Relaxed structures from a DFT study of Zn on Ga's site next to interstitial H in InGaZnO4 (P2/m)

They can include metastable forms and reference structures, such as a clean host or a free molecule. Learned potentials proposed many of the starting structures, and made any amorphous part.

A periodic cell (Ga23HIn24O96Zn25, charge +1, net moment 1 μB), relaxed in HSE06:
169
Lattice="-6.6269 -7.6318 8.5523 -6.6422 7.5823 -8.6074 -3.3892 -9.5682 -8.6349" pbc="T T T"
O -9.968 -2.103 -15.016
Ga -8.348 -2.957 -14.728
O -13.335 -5.798 -12.851
O -6.71 -5.775 -12.801
O -8.352 -2.925 -12.78
O -10.004 -5.778 -12.68
O -11.658 -2.924 -12.671
O -10.002 -0.054 -12.698
O -8.322 2.773 -12.643
In -11.68 -4.844 -11.684
In -8.359 -4.828 -11.671
In -10.009 -1.973 -11.661
In -6.692 -1.965 -11.654
In -8.338 0.89 -11.457
O -11.726 -6.769 -10.699
O -6.699 -3.894 -10.656
O -8.35 -6.736 -10.559
O -10.015 -3.886 -10.554
O -8.356 -1.064 -10.615
Zn -5.034 -6.747 -8.768
Ga -13.364 -9.611 -8.663
Zn -11.693 -6.746 -8.717
Zn -6.693 -3.871 -8.678
Ga -8.373 -6.735 -8.625
Ga -10.026 -3.887 -8.614
Zn -8.34 -1.029 -8.631
Ga -5.026 -1.005 -8.598
Ga -6.667 1.86 -8.562
O -13.464 -7.708 -8.395
O -6.735 -7.702 -8.384
O -8.408 -4.856 -8.408
O -10.067 -2.011 -8.407
O -6.712 3.74 -8.388
O -9.976 -7.657 -8.334
O -11.629 -4.812 -8.312
O -6.614 -1.938 -8.287
O -8.275 0.93 -8.316
O -4.981 -4.843 -8.228
O -13.381 -9.652 -6.491
O -6.743 -9.625 -6.462
O -8.412 -6.745 -6.467
O -10.045 -3.895 -6.457
O -11.69 -1.042 -6.47
O -9.96 -9.555 -6.374
O -11.592 -6.704 -6.37
O -13.237 -3.82 -6.354
O -3.408 -3.82 -6.437
O -8.272 -0.958 -6.354
O -5.049 -1.007 -6.431
O -6.701 1.843 -6.446
O -8.345 4.681 -6.443
O -5.076 -6.598 -6.285
O -6.639 -3.785 -6.336
O -9.912 1.887 -6.349
O -4.915 4.745 -6.308
Ga -8.353 -10.532 -6.176
Ga -9.994 -7.68 -6.161
O -14.951 -6.723 -6.17
Ga -11.639 -4.818 -6.161
Zn -11.667 -10.556 -6.097
Zn -13.222 -7.758 -6.092
Zn -3.389 -7.777 -6.113
Zn -6.779 -7.719 -6.063
Zn -8.343 -4.807 -6.07
Ga -5.02 -4.671 -6.099
Zn -9.99 -1.959 -6.06
Ga -6.657 -1.908 -6.129
Ga -8.298 0.922 -6.141
Zn -5.042 -10.553 -6.048
Zn -3.341 -1.883 -6.02
Zn -4.992 0.931 -6.048
Zn -6.638 3.781 -6.034
H -15.005 -6.709 -5.21
O -8.357 -10.514 -4.226
O -9.998 -7.682 -4.222
O -11.653 -4.83 -4.225
O -5.006 -4.804 -4.194
O -13.302 -1.956 -4.207
O -6.662 -1.937 -4.193
O -8.293 0.91 -4.208
O -10.009 -13.38 -4.141
O -11.64 -10.523 -4.108
O -13.325 -7.667 -4.08
O -6.631 -7.64 -4.104
O -8.3 -4.795 -4.089
O -9.955 -1.932 -4.079
O -11.6 0.894 -4.109
O -4.977 0.941 -4.064
O -3.31 -1.913 -4.042
In -8.356 -12.422 -3.176
In -11.672 -12.447 -3.14
In -10.002 -9.581 -3.088
In -6.681 -9.573 -3.078
In -11.652 -6.729 -3.107
In -8.332 -6.71 -3.097
In -13.299 -3.874 -3.11
In -9.983 -3.859 -3.096
In -6.669 -3.843 -3.067
In -11.63 -1.001 -3.061
In -8.311 -0.99 -3.07
In -4.995 -0.976 -3.066
In -9.944 1.856 -3.146
In -6.64 1.876 -3.051
In -3.331 1.885 -3.077
In -5.003 -6.708 -3.019
In -3.336 -3.83 -3.045
In -1.672 -0.964 -3.008
O -11.687 -14.373 -2.15
O -8.358 -14.336 -2.085
O -6.737 -11.507 -2.093
O -8.349 -8.625 -2.104
O -10.006 -5.779 -2.106
O -11.656 -2.931 -2.105
O -5.024 -2.899 -2.074
O -6.668 -0.042 -2.07
O -10.001 -11.517 -1.972
O -11.647 -8.63 -1.986
O -13.278 -5.766 -1.957
O -6.667 -5.754 -1.963
O -3.392 -5.716 -2.005
O -8.316 -2.895 -1.962
O -9.952 -0.006 -1.968
O -5.038 -8.62 -1.936
O -1.674 -2.881 -1.928
O -3.338 0.001 -1.934
Ga -8.379 -14.345 -0.234
Zn -6.688 -11.478 -0.114
Zn -8.332 -8.62 -0.111
Zn -9.978 -5.763 -0.123
Zn -11.622 -2.915 -0.117
Zn -4.999 -2.878 -0.091
Zn -13.264 -0.055 -0.053
Zn -6.645 -0.027 -0.087
Ga -10.011 -11.509 -0.041
Ga -5.038 -8.623 0.002
Ga -6.681 -5.757 -0.018
Zn -3.359 -5.729 -0.021
Ga -8.328 -2.897 -0.02
Ga -1.682 -2.875 0.018
Ga -3.334 -0.029 0.003
O -10.048 -9.626 0.137
O -8.408 -12.523 0.222
O -11.685 -6.758 0.168
O -5.076 -6.736 0.193
O -6.713 -3.874 0.182
O -11.543 -0.985 0.236
O -8.362 -1.011 0.176
O -1.735 -0.996 0.177
O -9.936 -15.205 0.286
O -6.639 -9.549 0.285
O -8.277 -6.683 0.279
O -9.917 -3.834 0.277
O -3.294 -3.783 0.324
O -4.937 -0.942 0.31
O -6.699 -5.768 2.145
O -8.345 -2.911 2.134
O -8.255 -8.568 2.232
O -9.901 -5.72 2.249
O -4.925 -2.838 2.278
Ga -8.296 -6.69 2.432
Ga -9.935 -3.844 2.437
Ga -3.307 -3.806 2.45
Zn -8.317 -12.286 2.501
Ga -6.643 -9.526 2.462
Zn -4.993 -6.69 2.517
Zn -6.641 -3.83 2.505
O -8.308 -6.709 4.379
In -6.644 -5.749 5.445
O -6.655 -7.62 6.537

A periodic cell (Ga23HIn24O96Zn25), relaxed in HSE06:
169
Lattice="-6.6269 -7.6318 8.5523 -6.6422 7.5823 -8.6074 -3.3892 -9.5682 -8.6349" pbc="T T T"
O -9.977 -2.09 -15.02
Ga -8.352 -2.935 -14.737
H -8.583 0.752 -13.791
O -13.325 -5.79 -12.856
O -6.7 -5.776 -12.788
O -8.35 -2.914 -12.79
O -10.007 -5.769 -12.693
O -11.653 -2.913 -12.674
O -9.961 -0.045 -12.711
O -8.309 2.786 -12.626
In -11.674 -4.832 -11.689
In -8.359 -4.819 -11.686
In -9.998 -1.956 -11.675
In -6.685 -1.962 -11.653
In -8.326 0.897 -11.475
O -11.721 -6.761 -10.707
O -6.718 -3.879 -10.669
O -8.374 -6.718 -10.57
O -10.012 -3.873 -10.561
O -8.345 -1.056 -10.612
Ga -13.357 -9.603 -8.657
Zn -11.691 -6.74 -8.723
Zn -6.691 -3.859 -8.683
Ga -6.73 -9.589 -8.632
Ga -8.381 -6.736 -8.625
Zn -5.043 -6.709 -8.643
Ga -10.021 -3.885 -8.621
Zn -8.335 -1.025 -8.632
Ga -5.017 -1.007 -8.584
Ga -6.661 1.86 -8.555
O -6.781 -7.717 -8.461
O -13.446 -7.701 -8.398
O -8.41 -4.853 -8.414
O -10.061 -2.009 -8.4
O -6.709 3.744 -8.382
O -9.987 -7.655 -8.335
O -11.621 -4.808 -8.315
O -4.977 -4.751 -8.334
O -6.613 -1.926 -8.276
O -8.272 0.934 -8.302
O -13.374 -9.639 -6.489
O -6.74 -9.597 -6.469
O -8.408 -6.748 -6.469
O -11.686 -1.046 -6.46
O -9.961 -9.549 -6.366
O -11.592 -6.7 -6.358
O -5.1 -6.621 -6.414
O -10.039 -3.898 -6.449
O -3.412 -3.868 -6.434
O -13.241 -3.833 -6.351
O -5.043 -1.01 -6.421
O -6.693 1.845 -6.44
O -8.345 4.689 -6.448
O -6.62 -3.809 -6.331
O -8.262 -0.964 -6.347
O -9.908 1.887 -6.34
O -4.906 4.756 -6.303
Ga -8.342 -10.514 -6.179
Ga -9.988 -7.674 -6.154
Zn -3.529 -7.749 -6.19
O -14.985 -6.754 -6.171
Ga -11.634 -4.817 -6.152
Zn -11.667 -10.551 -6.083
Zn -5.05 -10.539 -6.053
Zn -13.242 -7.735 -6.078
Zn -6.713 -7.663 -6.054
Zn -8.327 -4.813 -6.071
Ga -5.02 -4.792 -6.13
Zn -9.981 -1.962 -6.059
Ga -6.643 -1.934 -6.133
Ga -8.291 0.918 -6.144
Zn -3.342 -1.929 -6.037
Zn -4.981 0.927 -6.038
Zn -6.635 3.79 -6.044
O -8.344 -10.505 -4.231
O -9.994 -7.677 -4.213
O -11.646 -4.827 -4.213
O -5.001 -4.795 -4.184
O -13.294 -1.963 -4.208
O -6.66 -1.937 -4.192
O -8.288 0.91 -4.209
O -10.012 -13.379 -4.127
O -11.634 -10.531 -4.097
O -13.303 -7.668 -4.069
O -6.65 -7.65 -4.069
O -8.299 -4.796 -4.083
O -9.949 -1.931 -4.075
O -3.306 -1.92 -4.054
O -11.604 0.901 -4.103
O -4.963 0.951 -4.057
In -8.347 -12.414 -3.185
In -9.939 1.86 -3.153
In -11.663 -12.449 -3.087
In -9.993 -9.579 -3.091
In -6.676 -9.562 -3.07
In -11.64 -6.729 -3.093
In -8.321 -6.712 -3.08
In -4.993 -6.702 -3.071
In -13.293 -3.871 -3.099
In -9.973 -3.859 -3.089
In -6.655 -3.847 -3.077
In -3.341 -3.833 -3.053
In -11.625 -0.999 -3.068
In -8.304 -0.99 -3.066
In -4.99 -0.975 -3.076
In -6.636 1.883 -3.058
In -1.672 -0.968 -3.02
In -3.322 1.893 -3.027
O -11.685 -14.37 -2.106
O -8.333 -14.324 -2.096
O -6.726 -11.499 -2.093
O -8.354 -8.63 -2.084
O -9.998 -5.778 -2.092
O -11.647 -2.927 -2.098
O -5.02 -2.889 -2.069
O -6.663 -0.037 -2.072
O -9.962 -11.493 -1.986
O -11.637 -8.633 -1.971
O -6.654 -5.749 -1.955
O -3.388 -5.722 -2.007
O -8.306 -2.894 -1.959
O -9.947 -0.003 -1.966
O -5.02 -8.608 -1.937
O -13.269 -5.765 -1.946
O -1.673 -2.88 -1.924
O -3.338 -0.021 -1.943
Ga -8.369 -14.347 -0.24
Zn -6.687 -11.483 -0.11
Zn -8.324 -8.617 -0.099
Zn -9.969 -5.761 -0.106
Zn -11.614 -2.911 -0.11
Zn -4.998 -2.876 -0.091
Zn -13.263 -0.056 -0.064
Zn -6.642 -0.022 -0.086
Ga -9.999 -11.499 -0.044
Ga -5.03 -8.62 -0.004
Ga -6.673 -5.754 -0.017
Zn -3.357 -5.73 -0.032
Ga -8.323 -2.895 -0.015
Ga -1.683 -2.869 0.018
O -9.905 -15.233 0.211
O -8.394 -12.526 0.216
O -10.033 -9.616 0.168
O -11.679 -6.757 0.177
O -5.07 -6.735 0.212
O -6.709 -3.871 0.192
O -11.535 -0.982 0.244
O -8.358 -1.008 0.174
O -1.74 -0.993 0.174
O -6.628 -9.55 0.29
O -8.267 -6.681 0.286
O -9.912 -3.83 0.278
O -3.294 -3.785 0.327
O -4.942 -0.944 0.317
O -8.342 -2.905 2.135
O -8.251 -8.571 2.244
O -6.698 -5.763 2.153
O -9.894 -5.715 2.245
O -4.922 -2.83 2.286
Ga -3.305 -3.803 2.446
Zn -8.32 -12.333 2.526
Ga -6.64 -9.536 2.461
Ga -8.291 -6.691 2.45
Zn -4.993 -6.69 2.522
Ga -9.929 -3.839 2.457
Zn -6.639 -3.826 2.523
O -8.307 -6.701 4.392
In -6.648 -5.741 5.487
O -6.652 -7.64 6.526
